Relaxed structures: R-3m CuCrO2(01-12) on P-4m2 InGaP2(100) [zincblende (110)]

2 cells of CuCrO2(01-12) on 3 of InGaP2(100), with [2-1-10] along [001]; the film is strained by −0.2% and −2.7% in the plane and +1.5% along its normal. The learned potential PET-MAD placed the film on the substrate, for up to three pairs of terminations. DFT then relaxed up to 6 Å on each side of the interface, with the rest of the substrate held and the rest of the film rigid, and the same atoms of each slab alone.

The interface (32 Cr, 32 Cu, 18 Ga, 18 In, 64 O and 36 P atoms), relaxed in r2SCAN+rVV10:
200
Lattice="0 5.7092 0 -11.954 0 0 0 0 56" pbc="T T F"
P -7.974 1.449 6.648
P -3.989 1.449 6.648
P -0.005 1.449 6.648
Ga -9.965 2.497 7.343
Ga -5.981 2.497 7.343
Ga -1.996 2.497 7.343
In -11.952 0.016 8.785
In -7.968 0.016 8.785
In -3.983 0.016 8.785
P -9.962 4.179 8.96
P -5.977 4.179 8.96
P -1.992 4.179 8.96
P -11.952 1.523 10.869
P -7.968 1.523 10.869
P -3.983 1.523 10.869
Ga -9.959 2.837 10.934
Ga -5.975 2.837 10.934
Ga -1.99 2.837 10.934
In -7.969 0 12.892
In -3.985 0 12.892
In 0 0 12.892
P -9.962 4.161 12.892
P -5.977 4.161 12.892
P -1.992 4.161 12.892
P -7.969 1.548 14.884
P -3.985 1.548 14.884
P 0 1.548 14.884
Ga -9.962 2.855 14.884
Ga -5.977 2.855 14.884
Ga -1.992 2.855 14.884
In -7.969 0 16.877
In -3.985 0 16.877
In 0 0 16.877
P -9.962 4.161 16.877
P -5.977 4.161 16.877
P -1.992 4.161 16.877
P -7.969 1.548 18.869
P -3.985 1.548 18.869
P 0 1.548 18.869
Ga -9.962 2.855 18.869
Ga -5.977 2.855 18.869
Ga -1.992 2.855 18.869
In -7.969 0 20.861
In -3.985 0 20.861
In 0 0 20.861
P -9.962 4.161 20.861
P -5.977 4.161 20.861
P -1.992 4.161 20.861
P -7.969 1.548 22.854
P -3.985 1.548 22.854
P 0 1.548 22.854
Ga -9.962 2.855 22.854
Ga -5.977 2.855 22.854
Ga -1.992 2.855 22.854
P -1.92 4.145 24.839
P -6.014 4.195 24.768
In -3.949 5.626 24.759
In -11.905 0.046 24.925
In -8.024 0.022 24.87
P -9.965 4.111 24.921
P -3.979 1.6 26.645
Ga -5.96 2.871 26.704
Ga -1.967 2.814 26.82
P -7.926 1.541 26.912
P -11.917 1.527 27.032
Ga -9.918 2.866 27.015
In -4.098 5.497 28.257
In -7.728 5.399 28.621
P -5.806 3.851 28.794
P -2.149 4.104 28.756
In -0.054 5.45 28.887
P -9.855 4.092 29.07
O -7.291 5.542 30.849
O -7.284 2.608 30.976
O -1.178 2.558 31.005
O -1.154 5.54 30.975
Cr -2.372 4.021 31.306
Cu -5.491 2.663 31.4
Cr -8.498 4.033 31.386
Cu -5.496 5.492 31.398
Cr -8.384 1.234 31.55
Cr -2.375 1.212 31.498
Cu -11.443 2.594 31.585
Cu -11.448 5.541 31.683
O -3.691 2.636 31.886
O -3.696 5.467 31.854
O -9.686 2.621 32.039
O -9.672 5.493 32.015
O -7.963 4.086 33.318
O -1.999 4.086 33.296
O -7.96 1.224 33.41
O -2.005 1.228 33.368
Cu -6.213 4.08 33.844
Cr -3.243 5.494 33.839
Cu -6.194 1.231 33.878
Cu -0.234 1.235 33.893
Cr -9.198 2.668 33.926
Cr -3.246 2.677 33.852
Cu -0.253 4.075 33.879
Cr -9.197 5.494 33.91
O -4.456 1.231 34.424
O -10.456 4.08 34.45
O -4.479 4.088 34.426
O -10.437 1.227 34.452
O -8.708 2.691 35.833
O -2.735 2.689 35.786
O -8.708 5.537 35.825
O -2.736 5.536 35.779
Cr -9.954 1.258 36.355
Cr -3.977 1.258 36.355
Cu -6.965 2.685 36.353
Cu -0.988 2.685 36.353
Cr -9.954 4.112 36.355
Cr -3.977 4.112 36.355
Cu -6.965 5.54 36.353
Cu -0.988 5.54 36.353
O -11.174 2.732 36.89
O -5.197 2.732 36.89
O -11.174 5.587 36.89
O -5.197 5.587 36.89
O -9.472 1.246 38.308
O -3.495 1.246 38.308
O -9.472 4.1 38.308
O -3.495 4.1 38.308
Cu -7.703 1.295 38.84
Cu -1.726 1.295 38.84
Cr -10.693 2.722 38.842
Cr -4.715 2.722 38.842
Cu -7.703 4.149 38.84
Cu -1.726 4.149 38.84
Cr -10.693 5.577 38.842
Cr -4.715 5.577 38.842
O -11.913 1.342 39.377
O -5.936 1.342 39.377
O -11.913 4.197 39.377
O -5.936 4.197 39.377
O -10.211 2.71 40.795
O -4.234 2.71 40.795
O -10.211 5.565 40.795
O -4.234 5.565 40.795
Cr -11.431 1.332 41.329
Cr -5.454 1.332 41.329
Cu -8.442 2.759 41.327
Cu -2.465 2.759 41.327
Cr -11.431 4.186 41.329
Cr -5.454 4.186 41.329
Cu -8.442 5.614 41.327
Cu -2.465 5.614 41.327
O -6.674 2.806 41.864
O -0.697 2.806 41.864
O -6.674 5.661 41.864
O -0.697 5.661 41.864
O -10.95 1.32 43.282
O -4.973 1.32 43.282
O -10.95 4.174 43.282
O -4.973 4.174 43.282
Cu -9.18 1.369 43.814
Cu -3.203 1.369 43.814
Cr -6.193 2.796 43.816
Cr -0.216 2.796 43.816
Cu -9.18 4.223 43.814
Cu -3.203 4.223 43.814
Cr -6.193 5.651 43.816
Cr -0.216 5.651 43.816
O -7.413 1.416 44.351
O -1.436 1.416 44.351
O -7.413 4.271 44.351
O -1.436 4.271 44.351
O -11.684 2.818 45.764
O -5.706 2.818 45.764
O -11.683 5.673 45.764
O -5.707 5.672 45.764
Cr -6.904 1.392 46.313
Cr -0.927 1.392 46.313
Cu -9.915 2.824 46.259
Cu -3.937 2.823 46.257
Cr -6.904 4.246 46.313
Cr -0.927 4.247 46.313
Cu -9.914 5.678 46.257
Cu -3.938 5.679 46.259
O -8.145 2.822 46.772
O -2.167 2.822 46.77
O -8.144 5.676 46.77
O -2.168 5.676 46.772
O -6.506 1.394 48.323
O -0.529 1.394 48.323
O -6.506 4.249 48.323
O -0.529 4.249 48.323
Cu -10.66 1.398 48.727
Cu -4.682 1.394 48.727
Cr -7.86 2.821 48.701
Cr -1.884 2.821 48.7
Cu -10.659 4.249 48.727
Cu -4.683 4.253 48.727
Cr -7.861 5.676 48.7
Cr -1.883 5.676 48.701
O -8.897 1.394 49.313
O -2.92 1.393 49.312
O -8.897 4.248 49.312
O -2.92 4.249 49.313

The strained slab of R-3m CuCrO2(01-12) alone (32 Cr, 32 Cu and 64 O atoms), relaxed in r2SCAN+rVV10:
128
Lattice="0 5.7092 0 -11.954 0 0 0 0 32" pbc="T T F"
O -7.164 2.608 6.83
O -1.187 2.609 6.83
O -7.164 5.463 6.83
O -1.187 5.463 6.83
Cr -8.279 1.18 7.394
Cr -2.302 1.18 7.394
Cu -11.415 2.612 7.411
Cu -5.438 2.612 7.412
Cr -8.279 4.035 7.394
Cr -2.301 4.035 7.394
Cu -11.415 5.467 7.411
Cu -5.438 5.466 7.412
O -9.619 2.606 7.831
O -3.642 2.606 7.831
O -9.619 5.461 7.831
O -3.642 5.461 7.831
O -7.942 1.205 9.283
O -1.965 1.205 9.283
O -7.942 4.059 9.283
O -1.965 4.059 9.283
Cu -6.18 1.204 9.791
Cu -0.203 1.203 9.791
Cr -9.195 2.63 9.785
Cr -3.218 2.63 9.785
Cu -6.18 4.058 9.79
Cu -0.203 4.058 9.791
Cr -9.194 5.485 9.785
Cr -3.217 5.485 9.785
O -10.418 1.201 10.352
O -4.441 1.201 10.352
O -10.418 4.056 10.352
O -4.441 4.056 10.352
O -8.681 2.638 11.711
O -2.704 2.638 11.711
O -8.681 5.493 11.711
O -2.704 5.493 11.711
Cr -9.921 1.206 12.269
Cr -3.944 1.206 12.269
Cu -6.932 2.634 12.267
Cu -0.955 2.634 12.267
Cr -9.921 4.061 12.269
Cr -3.944 4.061 12.269
Cu -6.932 5.488 12.267
Cu -0.955 5.488 12.267
O -11.141 2.681 12.804
O -5.164 2.681 12.804
O -11.141 5.535 12.804
O -5.164 5.535 12.804
O -9.439 1.194 14.223
O -3.462 1.194 14.223
O -9.439 4.049 14.223
O -3.462 4.049 14.223
Cu -7.67 1.244 14.754
Cu -1.693 1.244 14.754
Cr -10.66 2.671 14.756
Cr -4.683 2.671 14.756
Cu -7.67 4.098 14.754
Cu -1.693 4.098 14.754
Cr -10.66 5.525 14.756
Cr -4.683 5.525 14.756
O -11.88 1.291 15.291
O -5.903 1.291 15.291
O -11.88 4.145 15.291
O -5.903 4.145 15.291
O -10.178 2.659 16.71
O -4.201 2.659 16.71
O -10.178 5.513 16.71
O -4.201 5.513 16.71
Cr -11.398 1.28 17.243
Cr -5.421 1.28 17.243
Cu -8.409 2.708 17.241
Cu -2.432 2.708 17.241
Cr -11.398 4.135 17.243
Cr -5.421 4.135 17.243
Cu -8.409 5.562 17.241
Cu -2.432 5.562 17.241
O -6.641 2.755 17.779
O -0.664 2.755 17.779
O -6.641 5.61 17.779
O -0.664 5.61 17.779
O -10.917 1.268 19.197
O -4.94 1.268 19.197
O -10.917 4.123 19.197
O -4.94 4.123 19.197
Cu -9.148 1.318 19.728
Cu -3.171 1.318 19.728
Cr -6.16 2.745 19.73
Cr -0.183 2.745 19.73
Cu -9.148 4.172 19.728
Cu -3.171 4.172 19.728
Cr -6.16 5.6 19.73
Cr -0.183 5.6 19.73
O -7.38 1.365 20.266
O -1.403 1.365 20.266
O -7.38 4.22 20.266
O -1.403 4.22 20.266
O -11.651 2.767 21.678
O -5.673 2.767 21.678
O -11.65 5.622 21.678
O -5.674 5.621 21.678
Cr -6.872 1.341 22.227
Cr -0.894 1.34 22.227
Cu -9.882 2.773 22.173
Cu -3.904 2.772 22.171
Cr -6.871 4.195 22.227
Cr -0.894 4.196 22.227
Cu -9.881 5.626 22.171
Cu -3.905 5.628 22.173
O -8.112 2.77 22.686
O -2.135 2.771 22.684
O -8.111 5.625 22.684
O -2.135 5.625 22.686
O -6.473 1.343 24.238
O -0.496 1.343 24.237
O -6.473 4.197 24.237
O -0.496 4.197 24.238
Cu -10.627 1.347 24.642
Cu -4.649 1.343 24.641
Cr -7.827 2.77 24.615
Cr -1.851 2.77 24.614
Cu -10.626 4.198 24.641
Cu -4.65 4.202 24.642
Cr -7.828 5.625 24.614
Cr -1.85 5.625 24.615
O -8.864 1.343 25.227
O -2.887 1.342 25.226
O -8.864 4.197 25.226
O -2.888 4.198 25.227

The interface (32 Cr, 32 Cu, 18 Ga, 18 In, 64 O and 36 P atoms), relaxed in r2SCAN+rVV10:
200
Lattice="0 5.7092 0 -11.954 0 0 0 0 56" pbc="T T F"
P -9.967 3.951 6.742
P -5.983 3.951 6.742
P -1.998 3.951 6.742
In -7.976 5.305 7.309
In -3.991 5.305 7.309
In -0.006 5.305 7.309
P -7.969 1.534 8.882
P -3.984 1.534 8.882
P 0.001 1.534 8.882
Ga -9.96 2.845 8.852
Ga -5.975 2.845 8.852
Ga -1.99 2.845 8.852
P -9.962 4.134 10.881
P -5.978 4.134 10.881
P -1.993 4.134 10.881
In -7.968 5.697 10.914
In -3.984 5.697 10.914
In 0.001 5.697 10.914
P -7.969 1.548 12.883
P -3.985 1.548 12.883
P 0 1.548 12.883
Ga -9.962 2.855 12.883
Ga -5.977 2.855 12.883
Ga -1.992 2.855 12.883
In -7.969 0 14.875
In -3.985 0 14.875
In 0 0 14.875
P -9.962 4.161 14.875
P -5.977 4.161 14.875
P -1.992 4.161 14.875
P -7.969 1.548 16.867
P -3.985 1.548 16.867
P 0 1.548 16.867
Ga -9.962 2.855 16.867
Ga -5.977 2.855 16.867
Ga -1.992 2.855 16.867
In -7.969 0 18.86
In -3.985 0 18.86
In 0 0 18.86
P -9.962 4.161 18.86
P -5.977 4.161 18.86
P -1.992 4.161 18.86
P -7.969 1.548 20.852
P -3.985 1.548 20.852
P 0 1.548 20.852
Ga -9.962 2.855 20.852
Ga -5.977 2.855 20.852
Ga -1.992 2.855 20.852
In -7.969 0 22.844
In -3.985 0 22.844
In 0 0 22.844
P -9.962 4.161 22.844
P -5.977 4.161 22.844
P -1.992 4.161 22.844
Ga -9.942 2.766 24.714
P -0.029 1.565 24.804
P -7.91 1.531 24.851
P -3.97 1.481 24.941
Ga -5.92 2.86 24.883
Ga -2.024 2.869 24.857
P -9.966 4.25 26.521
In -0.014 0.011 26.787
In -7.895 5.609 26.803
P -1.954 4.142 26.896
P -5.908 4.103 26.976
In -3.938 0.014 27.089
Ga -10.024 2.594 28.045
Ga -1.718 2.593 28.703
P -8.195 1.445 28.754
P -11.69 1.337 28.903
Ga -6.138 2.602 28.882
P -3.89 1.557 29.125
O -1.345 2.99 30.641
O -7.059 2.989 30.739
O -7.107 0.02 30.914
O -1.306 0.056 30.872
Cr -8.31 1.472 31.22
Cu -11.457 2.914 31.233
Cu -11.431 0.123 31.259
Cr -2.53 1.472 31.304
Cr -8.306 4.366 31.367
Cr -2.402 4.39 31.435
Cu -5.432 0.044 31.523
Cu -5.441 3 31.575
O -9.616 0.069 31.784
O -9.642 2.914 31.752
O -3.673 2.945 31.95
O -3.679 0.059 31.982
O -7.919 1.543 33.201
O -1.929 1.536 33.229
O -7.923 4.373 33.239
O -1.926 4.372 33.29
Cu -0.177 1.525 33.745
Cr -9.182 2.945 33.73
Cr -9.153 0.118 33.753
Cr -3.156 0.108 33.844
Cu -6.171 1.528 33.787
Cr -3.163 2.941 33.825
Cu -6.155 4.382 33.785
Cu -0.157 4.386 33.755
O -10.396 1.527 34.326
O -10.379 4.391 34.325
O -4.418 1.523 34.361
O -4.406 4.382 34.364
O -8.651 0.134 35.687
O -2.668 0.137 35.746
O -8.653 2.984 35.677
O -2.67 2.986 35.737
Cu -6.904 0.131 36.259
Cu -0.927 0.131 36.259
Cr -9.893 1.558 36.261
Cr -3.916 1.558 36.261
Cu -6.904 2.985 36.259
Cu -0.927 2.985 36.259
Cr -9.893 4.412 36.261
Cr -3.916 4.412 36.261
O -11.113 0.178 36.796
O -5.136 0.178 36.796
O -11.113 3.032 36.796
O -5.136 3.032 36.796
O -9.411 1.546 38.214
O -3.434 1.546 38.214
O -9.411 4.4 38.214
O -3.434 4.4 38.214
Cr -10.632 0.168 38.748
Cr -4.655 0.168 38.748
Cu -7.642 1.595 38.746
Cu -1.665 1.595 38.746
Cr -10.632 3.022 38.748
Cr -4.655 3.022 38.748
Cu -7.642 4.449 38.746
Cu -1.665 4.449 38.746
O -11.852 1.642 39.283
O -5.875 1.642 39.283
O -11.852 4.497 39.283
O -5.875 4.497 39.283
O -10.15 0.155 40.701
O -4.173 0.155 40.701
O -10.15 3.01 40.701
O -4.173 3.01 40.701
Cu -8.381 0.205 41.233
Cu -2.404 0.205 41.233
Cr -11.37 1.632 41.235
Cr -5.393 1.632 41.235
Cu -8.381 3.059 41.233
Cu -2.404 3.059 41.233
Cr -11.37 4.487 41.235
Cr -5.393 4.487 41.235
O -6.613 0.252 41.77
O -0.636 0.252 41.77
O -6.613 3.107 41.77
O -0.636 3.107 41.77
O -10.889 1.62 43.188
O -4.912 1.62 43.188
O -10.889 4.475 43.188
O -4.912 4.475 43.188
Cr -6.132 0.242 43.722
Cr -0.155 0.242 43.722
Cu -9.12 1.669 43.72
Cu -3.143 1.669 43.72
Cr -6.132 3.096 43.722
Cr -0.155 3.096 43.722
Cu -9.12 4.524 43.72
Cu -3.143 4.524 43.72
O -7.352 1.716 44.257
O -1.375 1.716 44.257
O -7.352 4.571 44.257
O -1.375 4.571 44.257
O -11.622 0.264 45.67
O -5.646 0.263 45.67
O -11.623 3.118 45.67
O -5.645 3.119 45.67
Cu -9.853 0.268 46.163
Cu -3.877 0.27 46.165
Cr -6.844 1.692 46.219
Cr -0.866 1.692 46.219
Cu -9.854 3.124 46.165
Cu -3.876 3.123 46.163
Cr -6.843 4.546 46.219
Cr -0.867 4.547 46.219
O -8.084 0.267 46.676
O -2.107 0.267 46.678
O -8.084 3.122 46.678
O -2.107 3.122 46.676
O -6.445 1.694 48.229
O -0.468 1.694 48.229
O -6.445 4.549 48.229
O -0.468 4.549 48.229
Cr -7.8 0.267 48.606
Cr -1.822 0.267 48.607
Cu -10.599 1.698 48.633
Cu -4.621 1.695 48.633
Cr -7.799 3.121 48.607
Cr -1.823 3.121 48.606
Cu -10.598 4.549 48.633
Cu -4.622 4.553 48.633
O -8.836 1.694 49.219
O -2.859 1.694 49.217
O -8.836 4.548 49.217
O -2.86 4.549 49.219
